Relaxed crystal structures

Ga2SnBr6 (R3), relaxed in HSE06+D3:
{"group": "R3", "cell": {"a": 6.756, "c": 21.76}, "sites": [["Ga", "3a", 0, 0, 0], ["Ga", "3a", 0, 0, 0.1094], ["Sn", "3a", 0, 0, 0.3877], ["Br", "9b", 0.0041, 0.3326, 0.9613], ["Br", "9b", 0.0068, 0.6723, 0.1479]]}

Tl2SnCl6 (Fm-3m), relaxed in HSE06+D3:
{"group": "Fm-3m", "cell": {"a": 10.124}, "sites": [["Tl", "8c", 0.25, 0.25, 0.25], ["Sn", "4a", 0, 0, 0], ["Cl", "24e", 0.2407, 0, 0]]}

Tl2SnCl4F2 (C2/m), relaxed in HSE06+D3:
{"group": "C2/m", "cell": {"a": 9.848, "b": 10.085, "c": 7.023, "beta": 135.34}, "sites": [["Tl", "4g", 0, 0.2201, 0], ["Sn", "2c", 0, 0, 0.5], ["Cl", "4h", 0, 0.2417, 0.5], ["Cl", "4i", 0.2871, 0, 0.9842], ["F", "4i", 0.1565, 0, 0.4205]]}

Tl2SnCl4F2 (I4/mmm), relaxed in HSE06+D3:
{"group": "I4/mmm", "cell": {"a": 6.993, "c": 9.875}, "sites": [["Tl", "4d", 0, 0.5, 0.25], ["Sn", "2a", 0, 0, 0], ["Cl", "8h", 0.2459, 0.2459, 0], ["F", "4e", 0, 0, 0.1993]]}

BaSn2Br6 (P-31m), relaxed in HSE06+D3:
{"group": "P-31m", "cell": {"a": 7.534, "c": 6.764}, "sites": [["Ba", "1a", 0, 0, 0], ["Sn", "2d", "1/3", "2/3", 0.5], ["Br", "6k", 0.3584, 0, 0.2494]]}

BaSn2Br6 (P21/c), relaxed in HSE06+D3:
{"group": "P2_1/n", "cell": {"a": 9.707, "b": 8.17, "c": 14.115, "beta": 90.35}, "sites": [["Ba", "4e", 0.1203, 0.255, 0.5864], ["Sn", "4e", 0.0846, 0.2118, 0.267], ["Sn", "4e", 0.0556, 0.2387, 0.9164], ["Br", "4e", 0.4182, 0.1432, 0.256], ["Br", "4e", 0.4304, 0.1331, 0.584], ["Br", "4e", 0.4212, 0.1531, 0.9106], ["Br", "4e", 0.8447, 0.0219, 0.239], ["Br", "4e", 0.847, 0.0117, 0.5898], ["Br", "4e", 0.8307, 0.0289, 0.9235]]}

In2SnBr6 (R3), relaxed in HSE06+D3:
{"group": "R3", "cell": {"a": 7.428, "c": 18.075}, "sites": [["In", "3a", 0, 0, 0], ["In", "3a", 0, 0, 0.2594], ["Sn", "3a", 0, 0, 0.4644], ["Br", "9b", 0.0153, 0.4501, 0.0246], ["Br", "9b", 0.0806, 0.7451, 0.8512]]}

In2SnBr6 (R3), relaxed in HSE06+D3:
{"group": "R3", "cell": {"a": 6.941, "c": 22.054}, "sites": [["In", "3a", 0, 0, 0], ["In", "3a", 0, 0, 0.1221], ["Sn", "3a", 0, 0, 0.3928], ["Br", "9b", 0.0135, 0.3595, 0.9643], ["Br", "9b", 0.0095, 0.6502, 0.1556]]}

BaSn2Cl6 (C2/m), relaxed in HSE06+D3:
{"group": "C2/m", "cell": {"a": 11.204, "b": 5.42, "c": 9.701, "beta": 114.76}, "sites": [["Ba", "2a", 0, 0, 0], ["Sn", "4i", 0.2175, 0, 0.6528], ["Cl", "4i", 0.003, 0, 0.6807], ["Cl", "4i", 0.2875, 0, 0.2966], ["Cl", "4i", 0.3357, 0, 0.9482]]}

BaSn2Cl6 (P21/c), relaxed in HSE06+D3:
{"group": "P2_1/n", "cell": {"a": 9.251, "b": 7.801, "c": 13.592, "beta": 90.69}, "sites": [["Ba", "4e", 0.1198, 0.2554, 0.5885], ["Sn", "4e", 0.0863, 0.215, 0.2685], ["Sn", "4e", 0.0569, 0.2436, 0.9185], ["Cl", "4e", 0.423, 0.1441, 0.259], ["Cl", "4e", 0.4296, 0.1317, 0.5818], ["Cl", "4e", 0.4273, 0.1511, 0.9094], ["Cl", "4e", 0.8475, 0.0272, 0.2395], ["Cl", "4e", 0.8506, 0.0072, 0.5907], ["Cl", "4e", 0.8313, 0.0392, 0.9244]]}
